Relaxed point defects in Pd8In2Te (P4/mmm)

Each is one defect in a periodic cell, named by the atoms that it adds and removes. Nearby atoms may have rearranged, and its site needn't be the most stable one. Unless it was free, the lattice is the bulk crystal's, which may come from another functional.

One Te vacancy (In16Pd64Te7), relaxed in r2SCAN:
87
Lattice="-8.1117 -8.1117 0 0 8.1117 11.3092 -16.2233 16.2233 22.6183" pbc="T T T"
Te -4.056 -4.056 0
Pd -8.112 -6.172 1.648
Pd -1.939 0 1.648
Pd -6.084 -4.065 1.729
Pd -4.047 -2.027 1.729
Pd -8.112 -4.078 3.674
In -6.085 -2.027 3.702
Pd -4.034 0 3.674
In -1.999 1.999 3.686
Pd -8.112 -2.03 5.634
Pd -6.082 0 5.634
Pd -4.056 2.024 5.655
Pd -2.024 4.056 5.655
In -10.111 -1.999 7.623
Pd -8.112 0 7.621
In -6.112 1.999 7.623
Pd -4.056 4.056 7.61
Pd -6.084 4.047 9.58
Pd -4.047 6.084 9.58
Pd -10.051 0 9.661
Pd -8.112 1.939 9.661
Te -8.112 3.949 11.309
Te -12.168 4.056 11.309
Te -8.112 8.112 11.309
Te -3.949 8.112 11.309
Pd -12.158 2.027 13.038
Pd -16.223 2.051 13.008
Pd -10.139 4.047 13.038
Pd -14.196 4.065 13.038
Pd -12.177 6.084 13.038
Pd -8.112 6.06 13.008
Pd -10.163 8.112 13.008
Pd -6.06 8.112 13.008
Pd -16.223 4.078 14.984
Pd -12.168 4.056 15.008
In -14.224 6.112 14.995
In -10.138 6.085 15.011
Pd -12.189 8.112 14.984
Pd -8.112 8.112 14.964
In -10.138 10.138 15.011
In -6.085 10.138 15.011
Pd -10.142 8.112 16.943
Pd -8.112 10.142 16.943
Pd -16.223 6.082 16.985
Pd -12.168 6.088 16.964
Pd -14.193 8.112 16.985
Pd -12.168 10.135 16.964
Pd -10.135 12.168 16.964
Pd -6.088 12.168 16.964
In -18.25 6.085 18.916
In -14.197 6.085 18.916
Pd -12.146 8.112 18.944
In -14.197 10.138 18.916
In -10.111 10.111 18.932
Pd -8.112 12.146 18.944
Pd -12.168 12.168 18.919
Pd -16.223 8.112 18.964
Pd -18.275 8.112 20.92
Pd -14.172 8.112 20.92
Pd -12.158 10.139 20.889
Pd -16.223 10.163 20.92
Pd -14.196 12.177 20.889
Pd -10.139 12.158 20.889
Pd -12.177 14.196 20.889
Pd -8.112 14.172 20.92
Te -16.223 12.274 22.618
Te -12.274 16.223 22.618
Pd -20.288 10.139 24.348
Pd -18.251 12.177 24.348
Pd -16.223 14.284 24.267
Pd -14.284 16.223 24.267
Pd -20.279 12.168 26.318
In -18.223 14.224 26.304
Pd -16.223 16.223 26.307
In -14.224 18.223 26.304
Pd -20.279 14.2 28.273
Pd -18.253 16.223 28.294
Pd -16.223 18.253 28.294
Pd -14.2 20.279 28.273
In -22.336 14.224 30.242
In -18.25 18.25 30.225
Pd -20.301 16.223 30.253
Pd -16.223 20.301 30.253
Pd -20.288 18.251 32.198
Pd -18.251 20.288 32.198
Pd -22.396 16.223 32.279
Pd -16.223 22.396 32.279

One Pd vacancy (In16Pd63Te8), relaxed in r2SCAN:
87
Lattice="-8.1117 -8.1117 0 0 8.1117 11.3092 -16.2233 16.2233 22.6183" pbc="T T T"
Pd -6.099 -4.075 1.742
Pd -4.056 -2.028 1.726
Pd -2.013 0.019 1.742
Pd -8.112 -4.074 3.674
In -6.087 -2.025 3.712
Pd -4.041 -0.002 3.691
In -1.981 2.028 3.693
Pd -10.133 -4.056 5.646
Pd -6.078 -0.003 5.649
Pd -4.043 2.028 5.645
Pd -8.112 -2.027 5.65
In -10.133 -2.025 7.597
Pd -8.112 -0.003 7.609
In -6.074 2.028 7.58
Pd -4.049 4.059 7.609
Pd -10.14 0.009 9.572
Pd -8.112 2.028 9.55
Pd -6.083 4.047 9.572
Pd -4.056 6.084 9.577
Te -12.158 0.005 11.31
Te -8.112 0.073 11.346
Te -8.112 3.983 11.346
Te -12.158 4.051 11.31
Te -4.065 4.051 11.31
Te -8.112 8.104 11.309
Pd -16.223 2.028 13.042
Pd -14.192 4.051 13.045
Pd -12.168 6.084 13.036
Pd -8.112 6.075 13.033
Pd -10.144 8.117 13.045
Pd -6.08 8.117 13.045
Pd -12.155 2.028 13.058
Pd -10.124 4.037 13.052
Pd -16.223 4.055 15.001
Pd -12.153 4.057 15
In -14.198 6.08 15.021
In -10.137 6.087 15.021
Pd -12.182 8.11 15
Pd -8.112 8.113 15.001
In -10.143 10.14 15.033
In -6.08 10.14 15.033
Pd -18.257 4.058 16.958
Pd -14.19 4.058 16.958
Pd -16.223 6.083 16.959
Pd -12.168 6.084 16.961
Pd -14.202 8.112 16.955
Pd -10.145 8.109 16.958
Pd -12.18 10.14 16.954
Pd -8.112 10.14 16.963
In -18.245 6.081 18.906
In -14.202 6.081 18.906
Pd -16.223 8.094 18.935
Pd -12.175 8.109 18.918
In -14.202 10.14 18.896
In -10.15 10.14 18.889
Pd -12.175 12.17 18.918
Pd -8.112 12.171 18.918
Pd -18.25 8.108 20.888
Pd -14.196 8.108 20.888
Pd -16.223 10.14 20.882
Pd -12.177 10.14 20.874
Pd -14.196 12.171 20.888
Pd -10.14 12.158 20.881
Pd -12.168 14.195 20.886
Pd -8.112 14.158 20.935
Te -20.288 8.117 22.619
Te -16.223 12.175 22.619
Pd -16.223 14.204 24.342
Pd -20.292 10.14 24.367
Pd -18.255 12.162 24.354
Pd -14.211 16.242 24.361
Pd -20.294 12.169 26.309
In -18.249 14.192 26.331
Pd -16.223 16.241 26.292
In -14.243 18.251 26.311
Pd -22.314 12.167 28.265
Pd -20.279 14.195 28.27
Pd -18.244 16.223 28.265
Pd -16.223 18.251 28.273
In -22.314 14.199 30.215
Pd -20.272 16.221 30.227
In -18.245 18.251 30.205
Pd -16.223 20.297 30.245
Pd -22.306 16.232 32.19
Pd -20.269 18.251 32.183
Pd -18.25 20.283 32.197
Pd -16.223 22.345 32.244

One In vacancy (In15Pd64Te8), relaxed in r2SCAN:
87
Lattice="-8.1117 -8.1117 0 0 8.1117 11.3092 -16.2233 16.2233 22.6183" pbc="T T T"
Pd -4.065 -2.037 1.73
Pd -2.019 0.009 1.73
Pd -8.062 -6.084 1.804
Pd -6.084 -4.105 1.804
Pd -8.112 -4.055 3.702
In -6.084 -2.051 3.722
Pd -4.054 -0.002 3.687
In -2.005 2.028 3.722
Pd -6.084 -0.006 5.648
Pd -4.049 2.028 5.648
Pd -10.138 -4.053 5.65
Pd -8.115 -2.03 5.65
In -10.14 -2.028 7.596
Pd -8.116 -0.005 7.609
In -6.084 2.028 7.563
Pd -4.051 4.061 7.609
Pd -8.112 2.028 9.549
Pd -6.084 4.056 9.549
Pd -10.129 0.005 9.585
Pd -4.061 6.074 9.585
Te -8.076 4.02 11.331
Te -12.159 4.064 11.311
Te -8.12 8.103 11.311
Te -4.047 8.103 11.311
Pd -16.227 2.028 13.043
Pd -12.164 2.028 13.043
Pd -10.131 4.047 13.039
Pd -14.195 4.059 13.043
Pd -12.177 6.092 13.039
Pd -8.102 6.075 13.039
Pd -10.148 8.121 13.039
Pd -6.084 8.108 13.043
Pd -16.226 4.058 14.996
Pd -12.165 4.058 14.996
In -14.195 6.107 15.031
In -10.14 6.084 15.015
Pd -12.167 8.111 15.011
Pd -8.114 8.11 14.996
In -10.163 10.14 15.031
In -6.084 10.14 15.028
Pd -14.195 8.139 16.93
Pd -12.195 10.14 16.93
Pd -18.253 4.059 16.96
Pd -14.195 4.062 16.957
Pd -16.226 6.085 16.96
Pd -12.165 6.085 16.96
Pd -10.141 8.109 16.96
Pd -8.118 10.14 16.957
In -18.251 6.084 18.905
In -14.195 6.109 18.877
Pd -16.219 8.116 18.923
Pd -12.172 8.116 18.923
In -14.195 10.14 18.866
In -10.165 10.14 18.877
Pd -12.172 12.163 18.923
Pd -8.116 12.172 18.919
Pd -18.262 8.117 20.894
Pd -14.195 8.115 20.886
Pd -16.22 10.14 20.886
Pd -12.171 10.14 20.886
Pd -14.195 12.165 20.886
Pd -10.129 12.163 20.894
Pd -12.172 14.206 20.894
Pd -8.107 14.185 20.894
Te -24.3 8.147 22.64
Te -20.315 8.147 22.64
Te -20.315 12.132 22.64
Te -16.232 12.176 22.62
Pd -18.26 12.158 24.348
Pd -16.214 14.204 24.348
Pd -20.328 10.14 24.423
Pd -14.195 16.273 24.423
Pd -20.279 12.168 26.32
In -18.251 14.195 26.324
Pd -16.224 16.223 26.32
Pd -16.196 18.251 28.239
Pd -14.195 20.252 28.239
Pd -20.276 14.194 28.269
Pd -18.25 16.22 28.269
In -22.307 14.17 30.186
Pd -20.274 16.219 30.228
In -18.226 18.251 30.186
Pd -16.219 20.275 30.232
Pd -22.307 16.224 32.167
Pd -20.279 18.251 32.167
Pd -18.262 20.274 32.203
Pd -16.218 22.317 32.203
